Relaxed point defects in Ca5Ge3O11 (P-1)

Each is one defect in a periodic cell, named by the atoms that it adds and removes. Nearby atoms may have rearranged, and its site needn't be the most stable one. Unless it was free, the lattice is the bulk crystal's, which may come from another functional.

Ge in place of one O atom (Ca30Ge19O65, charge -2), loosely relaxed in r2SCAN:
114
Lattice="8.4676 6.8162 -0.0013 -5.9065 0.6743 10.9418 6.5049 -6.1429 10.9605" pbc="T T T"
O 7.532 5.738 1.276
Ca 0.122 0.48 2.628
Ca 7.596 3.939 2.757
Ge 4.215 2.78 2.957
O 5.401 4.076 3.404
O 0.609 2.226 4.143
O 7.245 6.049 4.113
O 1.727 -0.227 4.179
O 7.808 2.19 4.241
Ge 1.93 1.379 5.032
Ge 4.255 1.572 5.002
Ca 3.783 4.635 5.254
Ca 2.14 -1.979 5.378
Ge 5.935 -0.718 5.888
Ge 7.246 5.982 5.851
Ca 6.605 2.646 6.16
O 4.474 -1.788 6.284
O 5.831 4.938 6.33
O 8.654 5.15 6.571
O 1.231 1.679 6.673
O -1.434 0.643 6.769
O 8.868 1.691 6.776
O 5.996 0.659 7.041
O 11.106 3.483 7.336
O 4.005 3.476 7.538
Ge 3.901 -2.25 7.988
Ca 1.802 3.523 8.085
Ge 5.291 4.538 8.079
Ca 7.861 0.143 8.34
Ca 0.686 0.252 8.303
Ca 8.969 3.621 8.31
Ca -2.816 1.302 8.465
Ca 4.299 1.309 8.525
Ca 11.196 1.289 8.467
O -0.434 3.472 8.509
O 6.636 3.472 8.523
O 5.119 -3.359 8.563
O 3.231 -0.818 8.723
O 10.142 -0.809 8.712
O 4.736 6.005 8.822
O 2.033 1.685 9.565
O 8.967 1.717 9.617
O 2.025 5.178 9.693
O 0.534 -1.554 9.844
O 7.512 -1.639 9.836
O -1.052 0.663 9.834
O 12.911 0.656 9.781
O 5.973 0.667 9.901
O 2.68 -3.732 10.46
O 4.243 3.04 10.55
Ca -0.473 2.797 10.746
Ca 4.998 -4.089 10.813
Ge -0.757 -0.791 10.815
Ge 6.274 -0.824 10.803
Ca 6.532 2.732 10.867
Ge 8.224 -4.641 11.108
Ca 2.592 -1.355 11.061
Ca 9.532 -1.432 11.102
Ge 2.813 2.17 11.111
Ge 9.792 2.167 11.139
Ca 4.024 5.429 11.055
O 11.791 -1.713 11.227
O 4.862 -1.729 11.345
O 6.326 5.048 11.297
O -3.865 0.719 12.05
O 1.581 3.035 12.033
O 6.982 -3.822 12.061
O 3.089 0.727 12.131
O 10.102 0.694 12.077
O 8.556 2.967 12.124
O 7.087 -0.342 12.316
O 0.005 -0.386 12.369
O -1.018 2.185 12.829
O 4.349 -4.636 13.065
O 5.932 2.258 13.165
O 9.416 -2.285 13.292
O 2.463 -2.212 13.26
O 3.962 4.664 13.289
Ca 11.832 0.048 13.453
Ca 4.935 0.119 13.498
Ca -2.227 0.234 13.518
Ca 8.296 1.132 13.627
Ca 1.129 1.224 13.552
Ca 0.24 -2.2 13.74
Ca 7.186 -2.216 13.692
Ge 3.771 -3.202 13.868
Ge 5.293 3.715 13.875
O 4.948 -2.071 14.533
O -1.971 -1.985 14.567
O 6.968 -0.077 15.039
O 0.687 -0.387 15.205
O 10.305 0.553 15.18
O 3.659 0.622 15.33
O 8.775 2.869 15.295
O 3.185 -3.722 15.559
O 4.76 3.229 15.613
Ge 1.744 -4.717 16.022
Ge 3.326 2.19 15.999
Ca 2.976 -1.341 16.146
Ca 6.995 3.354 16.593
Ca 5.571 -3.539 16.709
Ge 6.916 -0.138 16.778
O 5.479 -1.143 17.218
O 8.373 -0.895 17.452
O 1.378 -0.908 17.691
O 6.778 1.391 17.669
O 1.622 -4.672 17.763
O 3.614 -2.679 18.206
Ge 4.827 -1.588 18.89
Ca 1.474 -2.59 19.162
Ca 8.837 0.849 19.185
O 1.466 -4.472 20.557
O 3.678 -3.08 21.342
Ge 7.306 -0.156 21.653

Ge in place of one O atom (Ca30Ge19O65, charge -4), loosely relaxed in r2SCAN:
114
Lattice="8.4676 6.8162 -0.0013 -5.9065 0.6743 10.9418 6.5049 -6.1429 10.9605" pbc="T T T"
O 7.561 5.716 1.295
Ca 0.089 0.491 2.626
Ca 7.635 3.954 2.782
Ge 4.177 2.809 2.971
O 5.413 4.064 3.4
O 0.536 2.268 4.086
O 7.153 6.085 4.083
O 1.584 -0.189 4.285
O 7.856 2.181 4.254
Ge 1.849 1.455 5.043
Ge 4.155 1.53 4.982
Ca 3.748 4.639 5.28
Ca 2.359 -1.715 5.706
Ge 7.228 5.914 5.814
Ge 6.12 -0.861 5.965
Ca 6.624 2.638 6.133
O 5.793 4.902 6.329
O 4.73 -1.906 6.357
O 8.577 4.984 6.473
O 1.095 1.879 6.643
O -1.403 0.565 6.766
O 8.9 1.696 6.807
O 6.071 0.616 6.955
O 11.179 3.501 7.456
O 4.004 3.432 7.57
O 2.772 -0.598 7.685
Ca 1.811 3.593 8.12
Ge 5.315 4.47 8.099
O 5.206 -4.024 8.208
Ge 3.949 -2.14 8.213
Ca 0.727 0.288 8.215
Ca 4.16 1.147 8.255
Ca 9.017 3.658 8.294
Ca 7.88 0.173 8.351
Ca -2.832 1.205 8.443
Ca 11.217 1.362 8.48
O 6.674 3.423 8.519
O -0.382 3.632 8.641
O 10.107 -0.811 8.708
O 4.844 5.935 8.876
O 2.106 1.681 9.551
O 8.955 1.735 9.645
O 2.026 5.294 9.666
O 7.397 -1.638 9.813
O 0.579 -1.496 9.838
O -1.029 0.709 9.852
O 5.809 0.684 9.859
O 12.809 0.677 9.909
O 2.647 -3.693 10.557
O 4.234 3.155 10.642
Ca 4.971 -4.017 10.681
Ge 6.186 -0.777 10.78
Ge -0.718 -0.75 10.821
Ca -0.501 2.824 10.785
Ca 6.475 2.75 10.884
Ge 8.243 -4.626 11.121
Ca 9.5 -1.397 11.086
Ge 2.838 2.199 11.106
Ca 4.04 5.488 11.054
Ca 2.553 -1.363 11.157
Ge 9.757 2.181 11.178
O 11.775 -1.682 11.311
O 6.374 5.082 11.298
O 4.847 -1.683 11.498
O 6.936 -3.82 11.999
O 1.571 3.04 12.021
O 10.05 0.7 12.106
O -3.867 0.764 12.111
O 3.097 0.756 12.143
O 7.073 -0.249 12.25
O 8.517 2.983 12.159
O 0.069 -0.374 12.378
O -1.04 2.204 12.849
O 4.336 -4.629 13.012
O 2.414 -2.23 13.287
O 9.395 -2.24 13.274
O 5.924 2.346 13.262
O 3.972 4.699 13.273
Ca 11.812 0.019 13.422
Ca 4.954 0.193 13.487
Ca 7.13 -2.198 13.611
Ca -2.262 0.276 13.578
Ca 1.119 1.268 13.57
Ca 8.267 1.159 13.663
Ge 3.756 -3.21 13.834
Ca 0.196 -2.186 13.803
Ge 5.296 3.823 13.979
O 4.899 -2.044 14.506
O -1.961 -1.847 14.581
O 6.947 -0.144 15.009
O 10.276 0.543 15.135
O 0.786 -0.363 15.239
O 3.778 0.7 15.369
O 8.761 2.869 15.373
O 3.197 -3.74 15.539
O 4.783 3.377 15.709
Ge 10.224 2.072 16.013
Ge 3.402 2.263 16.04
Ca 3.124 -1.306 16.097
Ca 5.497 -3.599 16.676
Ge 6.857 -0.226 16.75
Ca 7.044 3.345 16.903
O 5.426 -1.246 17.196
O 8.345 -0.898 17.433
O 1.644 -0.903 17.725
O 6.627 1.262 17.661
O 1.735 -4.805 17.753
O 3.671 -2.797 18.28
Ge 4.81 -1.603 18.917
Ca 1.439 -2.655 19.136
Ca 8.621 1.107 19.183
O 1.584 -4.539 20.56
O 3.678 -3.012 21.402
Ge 7.296 -0.154 21.69

Ge in place of one O atom (Ca30Ge19O65, charge +3, atomic moments summing to 0.7 μB), loosely relaxed in r2SCAN:
114
Lattice="8.4676 6.8162 -0.0013 -5.9065 0.6743 10.9418 6.5049 -6.1429 10.9605" pbc="T T T"
Ge 1.709 1.404 0.159
O 5.229 4.252 0.439
O 7.45 5.732 1.483
Ca 0.445 0.371 2.711
Ca 7.707 3.848 2.837
Ge 4.222 2.96 2.9
O 5.473 3.969 3.666
O 2.315 -0.026 4.197
O 7.514 6.105 4.194
O 0.749 2.242 4.359
O 7.719 2.21 4.438
O 3.625 2.476 4.614
Ge 2.181 1.496 5.09
Ca 3.579 4.783 5.31
Ca 2.258 -1.952 5.359
Ca 5.802 2.59 5.622
Ge 5.764 -0.857 5.926
Ge -1.089 -0.778 5.936
O 5.924 5.019 6.299
O 4.324 -1.801 6.422
O 0.373 -1.509 6.599
O 5.743 0.693 6.79
O -1.23 0.757 6.763
O 9.083 1.296 6.807
O 2.116 1.477 6.834
O 10.963 3.392 7.287
O 4.078 3.456 7.28
Ca 8.684 3.433 7.817
Ge 5.286 4.536 8
Ca 1.895 3.56 8.247
Ge 3.624 -2.445 8.251
Ca 0.891 0.174 8.251
Ca 7.701 0.155 8.267
Ca 11.004 1.2 8.34
O 5.058 -3.465 8.438
Ca -2.718 1.238 8.441
Ca 4.165 1.235 8.407
O -0.37 3.378 8.56
O 6.568 3.521 8.599
O 4.625 5.971 8.745
O 10.157 -0.937 8.839
O 3.122 -0.843 8.773
O 8.97 1.906 9.493
O -0.935 0.379 9.704
O 1.948 1.645 9.688
O 7.417 -1.699 9.783
O 5.937 0.66 9.833
O 1.854 5.397 9.757
O 0.535 -2.039 9.971
O 2.867 -3.313 10.075
O 12.414 0.772 10.382
O -2.799 2.897 10.391
O 4.128 3.151 10.406
Ge 9.613 3.101 10.649
Ca 5.222 -3.894 10.724
Ge -0.707 -0.965 10.816
Ge 6.312 -0.766 10.811
Ca -0.434 2.572 10.821
Ca 6.416 2.723 10.835
Ge 0.68 5.941 10.943
Ca 9.455 -1.65 11.028
Ca 4.052 5.423 11.046
Ca 2.708 -1.06 11.077
Ge 2.813 2.235 11.145
O 4.933 -1.649 11.477
O 6.358 5.024 11.455
Ge 11.143 1.309 11.67
O -3.805 0.629 12.036
O 1.554 3.009 12.119
O 8.589 3.009 12.105
O 7.078 -3.894 12.202
O 0.167 -0.354 12.241
O 3.249 0.854 12.167
O 7.268 -0.336 12.257
O 3.972 -4.58 12.816
O -1.092 2.184 13.093
O 5.954 2.224 13.144
O 2.403 -2.041 13.212
O 9.453 -2.115 13.331
O 3.992 4.641 13.298
Ca -2.041 0.09 13.476
Ca 4.953 0.116 13.519
Ca 8.152 1.255 13.647
Ca 7.207 -2.202 13.735
Ca 1.315 1.131 13.651
Ge 3.637 -3.106 13.79
Ca 0.182 -2.158 13.779
Ge 5.289 3.645 13.916
Ca 12.105 -0.015 13.981
O 4.969 -2.193 14.482
O -1.995 -2.068 14.634
O -0.011 -0.095 15.113
O 6.943 -0.096 15.1
O 3.355 0.571 15.125
O 10.25 0.617 15.134
O 8.723 2.935 15.328
O 3.148 -3.704 15.476
O 4.707 3.106 15.603
Ge 1.689 -4.662 16.006
Ge 3.266 2.09 16.006
Ca 3.168 -1.315 16.308
Ca 5.41 -3.492 16.557
Ge 6.879 -0.151 16.848
Ca 6.972 3.367 16.763
O 5.42 -1.141 17.266
O 1.331 -0.936 17.537
O 8.302 -0.942 17.549
O 1.667 -4.688 17.747
O 6.802 1.341 17.796
O 3.638 -2.727 18.242
Ge 4.876 -1.683 18.976
Ca 1.435 -2.631 19.081
Ca 8.889 0.851 19.159
O 1.287 -4.424 20.637

Ge in place of one O atom (Ca30Ge19O65, charge +1, atomic moments summing to 0.7 μB), loosely relaxed in r2SCAN:
114
Lattice="8.4676 6.8162 -0.0013 -5.9065 0.6743 10.9418 6.5049 -6.1429 10.9605" pbc="T T T"
Ge 1.695 1.397 0.131
O 5.272 4.138 0.369
O 7.451 5.67 1.471
Ca 0.398 0.369 2.674
Ca 7.68 3.802 2.814
Ge 4.187 2.979 2.876
O 5.451 3.973 3.642
O 2.289 -0.015 4.173
O 7.591 6.019 4.209
O 0.728 2.245 4.34
O 7.736 2.23 4.468
O 3.608 2.484 4.6
Ge 2.16 1.503 5.068
Ca 3.553 4.77 5.311
Ca 2.258 -1.932 5.369
Ca 5.811 2.593 5.596
Ge -1.059 -0.799 5.949
Ge 5.752 -0.809 5.933
O 5.927 5.022 6.288
O 4.308 -1.734 6.413
O 0.384 -1.505 6.668
O -1.239 0.766 6.709
O 5.767 0.735 6.816
O 2.117 1.493 6.813
O 9.093 1.388 6.867
O 10.98 3.422 7.235
O 4.083 3.466 7.287
Ca 8.762 3.487 7.989
Ge 5.297 4.548 7.995
Ca 1.87 3.566 8.229
O 5.099 -3.457 8.326
Ge 3.607 -2.458 8.295
Ca 0.928 0.192 8.251
Ca 7.738 0.18 8.27
Ca -2.694 1.244 8.413
Ca 11.016 1.235 8.394
Ca 4.188 1.251 8.423
O -0.39 3.358 8.534
O 6.588 3.562 8.615
O 4.625 5.984 8.731
O 3.132 -0.804 8.762
O 8.946 1.881 9.582
O -0.911 0.313 9.673
O 1.916 1.696 9.675
O 1.865 5.387 9.746
O 7.466 -1.671 9.782
O 5.961 0.669 9.816
O 2.958 -3.29 9.882
O 0.613 -2.098 10.086
O 12.392 0.724 10.358
O -2.809 2.874 10.352
O 4.14 3.119 10.409
Ca 5.16 -3.94 10.705
Ge -0.674 -1.018 10.818
Ge 6.32 -0.763 10.79
Ca -0.412 2.513 10.82
Ge 9.742 2.921 10.833
Ca 6.482 2.715 10.857
Ge 0.666 5.92 10.928
Ca 9.522 -1.636 11.016
Ca 4.052 5.399 11.038
Ca 2.719 -1.16 11.055
Ge 2.824 2.196 11.139
O 4.94 -1.678 11.4
O 6.348 5.018 11.426
Ge 11.142 1.222 11.773
O -3.836 0.617 12.012
O 3.3 0.772 12.075
O 7.067 -3.901 12.17
O 1.572 2.885 12.181
O 8.525 3.016 12.19
O 0.129 -0.343 12.257
O 7.207 -0.32 12.272
O 4.029 -4.74 12.849
O -1.194 2.211 13.028
O 5.918 2.212 13.171
O 9.411 -2.102 13.319
O 3.971 4.613 13.274
Ca -2.035 0.119 13.463
Ca 4.942 0.079 13.529
Ge 3.493 -3.007 13.644
Ca 7.156 -2.219 13.698
Ca 1.48 0.946 13.688
Ca 8.15 1.245 13.665
Ca 0.163 -2.147 13.821
O 2.364 -1.535 13.827
Ge 5.286 3.658 13.92
Ca 12.128 0.048 14.079
O 4.94 -2.237 14.409
O -2.009 -2.023 14.607
O 6.94 -0.112 15.093
O -0.078 0.017 15.124
O 10.203 0.597 15.179
O 3.458 0.674 15.187
O 3.131 -3.75 15.409
O 8.694 2.931 15.357
O 4.723 3.193 15.631
Ge 1.687 -4.65 16.003
Ca 3.101 -1.324 16.133
Ge 3.3 2.175 16.071
Ca 5.308 -3.497 16.43
Ge 6.86 -0.152 16.838
Ca 6.996 3.411 16.836
O 5.416 -1.168 17.218
O 1.331 -0.904 17.503
O 8.288 -0.932 17.55
O 1.663 -4.685 17.75
O 6.773 1.336 17.794
O 3.629 -2.744 18.193
Ge 4.868 -1.699 18.916
Ca 1.457 -2.604 19.066
Ca 8.874 0.863 19.153
O 4.261 -0.274 19.733
O 1.263 -4.418 20.616

Ge in place of one O atom (Ca30Ge19O65, charge +5, atomic moments summing to 0.7 μB), loosely relaxed in r2SCAN:
114
Lattice="8.4676 6.8162 -0.0013 -5.9065 0.6743 10.9418 6.5049 -6.1429 10.9605" pbc="T T T"
Ge 1.833 1.429 0.164
O 7.7 5.728 1.44
Ca 0.502 0.41 2.722
Ca 7.737 3.851 2.842
Ge 4.227 2.895 2.924
O 5.503 3.93 3.616
O 2.336 -0.049 4.202
O 7.523 6.073 4.161
O 0.799 2.237 4.376
O 7.734 2.2 4.432
O 3.66 2.439 4.636
Ge 2.212 1.463 5.113
Ca 2.178 -2.012 5.247
Ca 3.573 4.759 5.319
Ca 5.822 2.605 5.623
Ge 5.807 -0.825 5.851
Ge 7.377 6.015 5.904
O 4.312 -1.759 6.288
O 5.912 5.017 6.296
O 0.368 -1.552 6.56
O -1.203 0.73 6.746
O 5.747 0.68 6.776
O 9.091 1.272 6.802
O 2.149 1.432 6.856
O 4.098 3.421 7.279
O 10.991 3.417 7.328
Ca 8.68 3.404 7.771
Ge 3.766 -2.306 7.977
Ge 5.279 4.524 8.005
Ca 0.862 0.138 8.202
Ca 7.675 0.132 8.241
Ca 11 1.165 8.23
Ca 1.903 3.55 8.275
O 5.088 -3.378 8.397
Ca -2.786 1.184 8.367
Ca 4.137 1.233 8.39
O 6.583 3.547 8.634
O -0.349 3.381 8.665
O 3.162 -0.906 8.821
O 4.565 5.935 8.751
O 10.207 -0.953 8.888
O 8.993 1.853 9.483
O -1.001 0.298 9.636
O 1.866 1.577 9.706
O 1.716 5.405 9.731
O 7.327 -1.755 9.766
O 5.941 0.677 9.814
O 0.525 -2.061 9.946
O 12.778 1.082 10.222
O 4.017 3.162 10.354
O -2.679 2.989 10.47
Ca 5.486 -3.677 10.637
O 2.7 -3.637 10.654
Ge 9.354 3.108 10.653
Ge -0.76 -0.996 10.792
Ge 6.325 -0.721 10.817
Ca -0.427 2.302 10.769
Ca 6.248 2.709 10.849
Ge 13.241 -0.558 10.955
Ca 9.372 -1.567 11.051
Ca 2.686 -1.07 11.115
Ge 2.728 2.238 11.134
Ca 4.028 5.446 11.077
Ge 11.449 1.491 11.449
O 4.943 -1.567 11.533
O 6.342 4.976 11.467
O 11.559 -0.536 11.701
O -3.722 0.639 12.026
O 1.461 3.058 12.073
O 7.168 -3.879 12.191
O 0.17 -0.368 12.173
O 7.411 -0.375 12.189
O 3.185 0.881 12.179
O 8.52 2.934 12.159
O 4.036 -4.67 12.855
O -1.074 2.143 13.081
O 5.911 2.131 13.13
O 9.502 -2.156 13.312
O 2.437 -2.063 13.257
O 4.018 4.601 13.314
Ca -2.029 0.05 13.493
Ca 4.882 0.052 13.524
Ca 1.278 1.164 13.64
Ca 8.115 1.216 13.679
Ge 3.658 -3.159 13.802
Ca 0.21 -2.166 13.782
Ca 7.252 -2.208 13.753
Ge 5.298 3.572 13.903
Ca 12.085 -0.028 13.975
O 5.004 -2.259 14.477
O -1.973 -2.151 14.617
O -0.028 -0.099 15.048
O 6.929 -0.154 15.098
O 3.326 0.524 15.131
O 10.221 0.58 15.095
O 8.752 2.921 15.315
O 3.186 -3.777 15.473
O 4.719 3.047 15.601
Ge 3.262 2.048 15.995
Ge 10.171 2.11 15.983
Ca 3.212 -1.364 16.302
Ca 5.446 -3.514 16.555
Ca 6.961 3.315 16.659
Ge 6.891 -0.192 16.849
O 5.442 -1.174 17.306
O 1.335 -0.944 17.477
O 8.318 -0.955 17.569
O 1.703 -4.733 17.725
O 6.818 1.334 17.749
O 3.668 -2.751 18.261
Ca 1.469 -2.643 18.999
Ge 4.898 -1.717 19.023
Ca 8.873 0.875 19.143
O 1.451 -4.387 20.598

Ge in place of one O atom (Ca30Ge19O65, charge -1, atomic moments summing to 0.5 μB), loosely relaxed in r2SCAN:
114
Lattice="8.4676 6.8162 -0.0013 -5.9065 0.6743 10.9418 6.5049 -6.1429 10.9605" pbc="T T T"
O 7.537 5.758 1.276
Ca 0.148 0.469 2.618
Ca 7.582 3.945 2.732
Ge 4.201 2.882 2.975
O 5.399 4.131 3.457
O 0.503 2.222 4.135
O 7.306 6.034 4.108
O 1.826 -0.156 4.186
O 7.774 2.204 4.222
Ge 4.159 1.61 5.002
Ge 1.836 1.457 5.053
Ca 3.775 4.745 5.225
Ca 2.16 -1.961 5.368
Ge 7.266 5.949 5.844
Ge 6.006 -0.841 5.949
Ca 6.588 2.583 6.142
O 4.506 -1.823 6.303
O 5.861 4.882 6.297
O 0.23 -1.648 6.576
O 1.152 1.729 6.691
O 8.822 1.687 6.75
O -1.458 0.593 6.778
O 5.979 0.58 7.008
O 11.119 3.449 7.319
O 4.053 3.358 7.399
Ge 3.905 -2.298 8.004
Ge 5.29 4.458 8.029
Ca 1.851 3.529 8.114
Ca 0.664 0.247 8.303
Ca 8.973 3.614 8.291
Ca 7.881 0.153 8.35
Ca -2.848 1.223 8.463
Ca 4.303 1.245 8.546
Ca 11.201 1.282 8.491
O 6.636 3.413 8.501
O 5.148 -3.38 8.572
O -0.353 3.54 8.612
O 3.235 -0.857 8.718
O 10.138 -0.814 8.716
O 4.704 5.911 8.768
O 2.057 1.648 9.539
O 8.98 1.72 9.61
O 2.032 5.192 9.704
O 0.52 -1.563 9.829
O 7.511 -1.638 9.814
O -1.073 0.66 9.839
O 12.905 0.654 9.798
O 5.992 0.664 9.896
O 2.682 -3.717 10.449
O 4.229 3.049 10.492
Ca 4.993 -4.087 10.833
Ge -0.757 -0.798 10.808
Ge 6.283 -0.829 10.799
Ca -0.506 2.786 10.795
Ca 6.527 2.737 10.862
Ca 2.588 -1.35 11.05
Ca 4.027 5.44 11.035
Ge 8.242 -4.642 11.115
Ca 9.522 -1.402 11.113
Ge 2.811 2.172 11.085
Ge 9.79 2.191 11.137
O 11.794 -1.701 11.294
O 6.327 5.057 11.32
O 4.868 -1.722 11.352
O 1.567 3.021 12.01
O 6.994 -3.825 12.06
O -3.838 0.717 12.052
O 3.104 0.737 12.107
O 10.108 0.72 12.074
O 8.545 2.981 12.12
O 0.015 -0.361 12.35
O 7.102 -0.341 12.307
O -1.044 2.221 12.93
O 4.356 -4.604 13.083
O 5.911 2.265 13.149
O 2.434 -2.21 13.238
O 9.397 -2.199 13.331
O 3.942 4.674 13.267
Ca 11.848 0.091 13.431
Ca 4.924 0.143 13.463
Ca -2.184 0.19 13.481
Ca 1.167 1.221 13.546
Ca 8.306 1.139 13.625
Ca 0.227 -2.183 13.746
Ca 7.146 -2.206 13.69
Ge 3.752 -3.171 13.866
Ge 5.266 3.717 13.858
O 4.916 -2.017 14.526
O -2 -1.993 14.565
O 6.968 -0.073 15.052
O 0.365 -0.229 15.165
O 10.317 0.616 15.16
O 3.582 0.63 15.279
O 8.766 2.902 15.309
O 3.192 -3.677 15.575
O 4.726 3.23 15.595
Ge 1.744 -4.668 16.027
Ge 3.292 2.198 15.974
Ca 3.26 -1.351 16.239
Ca 6.948 3.316 16.575
Ca 5.533 -3.59 16.756
Ge 6.926 -0.155 16.791
O 5.494 -1.169 17.252
O 8.391 -0.898 17.462
O 1.504 -0.977 17.615
O 6.771 1.369 17.686
O 1.636 -4.678 17.77
O 3.693 -2.734 18.27
Ge 4.872 -1.604 18.959
Ca 1.512 -2.619 19.174
Ca 8.804 0.866 19.188
O 1.51 -4.506 20.558
O 3.687 -3.052 21.377
Ge 7.303 -0.161 21.665

Ge in place of one O atom (Ca30Ge19O65, charge -3, atomic moments summing to 0.5 μB), loosely relaxed in r2SCAN:
114
Lattice="8.4676 6.8162 -0.0013 -5.9065 0.6743 10.9418 6.5049 -6.1429 10.9605" pbc="T T T"
O 7.579 5.72 1.296
Ca 0.121 0.491 2.617
Ca 7.64 3.955 2.775
Ge 4.192 2.868 2.982
O 5.414 4.098 3.456
O 0.506 2.264 4.098
O 7.203 6.094 4.075
O 1.756 -0.124 4.246
O 7.854 2.189 4.238
Ge 4.153 1.563 4.995
Ge 1.808 1.506 5.081
Ca 3.719 4.725 5.223
Ca 2.34 -1.754 5.685
Ge 7.21 5.893 5.803
Ge 6.134 -0.88 5.989
Ca 6.683 2.636 6.149
O 4.717 -1.893 6.346
O 5.766 4.887 6.289
O 8.553 4.927 6.424
O 1.061 1.911 6.668
O -1.403 0.534 6.769
O 8.885 1.694 6.793
O 6.065 0.617 6.945
O 4.02 3.326 7.428
O 11.173 3.497 7.448
O 2.735 -0.59 7.633
Ge 5.272 4.416 8.041
Ca 1.836 3.594 8.139
O 5.201 -3.987 8.219
Ge 3.932 -2.134 8.202
Ca 0.717 0.293 8.221
Ca 4.167 1.09 8.305
Ca 9.028 3.661 8.295
Ca 7.889 0.171 8.366
Ca -2.856 1.146 8.433
Ca 11.218 1.358 8.496
O 6.66 3.422 8.492
O 10.099 -0.818 8.722
O -0.346 3.676 8.699
O 4.755 5.866 8.817
O 2.11 1.659 9.543
O 8.952 1.747 9.642
O 2.018 5.288 9.679
O 7.397 -1.651 9.81
O 0.57 -1.498 9.828
O -1.055 0.709 9.858
O 5.834 0.682 9.872
O 12.812 0.673 9.919
O 2.647 -3.692 10.554
O 4.219 3.154 10.573
Ca 4.969 -4.014 10.698
Ge -0.719 -0.752 10.813
Ge 6.196 -0.788 10.785
Ca -0.52 2.816 10.817
Ca 6.471 2.763 10.872
Ca 4.017 5.483 11.04
Ge 8.241 -4.62 11.122
Ca 9.491 -1.378 11.107
Ge 2.836 2.197 11.094
Ca 2.548 -1.367 11.163
Ge 9.75 2.193 11.178
O 6.357 5.112 11.317
O 11.78 -1.674 11.376
O 4.847 -1.683 11.498
O 6.945 -3.815 12.014
O 1.568 3.036 12.014
O 10.046 0.718 12.112
O -3.865 0.757 12.091
O 3.111 0.761 12.128
O 8.512 3.006 12.151
O 7.089 -0.272 12.254
O 0.077 -0.367 12.365
O -1.044 2.2 12.94
O 4.346 -4.614 13.023
O 5.919 2.335 13.229
O 2.418 -2.213 13.303
O 9.389 -2.207 13.33
O 3.978 4.699 13.277
Ca 11.83 0.056 13.407
Ca -2.25 0.19 13.486
Ca 4.952 0.189 13.471
Ca 7.114 -2.189 13.629
Ca 1.171 1.248 13.565
Ca 8.252 1.178 13.659
Ge 3.762 -3.196 13.841
Ca 0.204 -2.178 13.813
Ge 5.299 3.802 13.97
O 4.904 -2.029 14.511
O -1.96 -1.864 14.564
O 6.952 -0.137 15.023
O 10.288 0.583 15.121
O 0.684 -0.301 15.232
O 3.742 0.691 15.337
O 8.762 2.891 15.374
O 3.204 -3.723 15.552
O 4.795 3.344 15.698
Ge 1.754 -4.715 16.016
Ge 3.395 2.256 16.023
Ca 3.181 -1.31 16.121
Ca 5.462 -3.612 16.695
Ge 6.858 -0.23 16.764
Ca 7.054 3.335 16.925
O 5.426 -1.249 17.218
O 8.352 -0.91 17.434
O 1.661 -0.921 17.717
O 6.643 1.251 17.687
O 1.724 -4.803 17.754
O 3.7 -2.824 18.319
Ge 4.825 -1.612 18.951
Ca 1.455 -2.665 19.143
Ca 8.626 1.083 19.192
O 1.594 -4.539 20.557
O 3.688 -2.995 21.451
Ge 7.291 -0.158 21.704
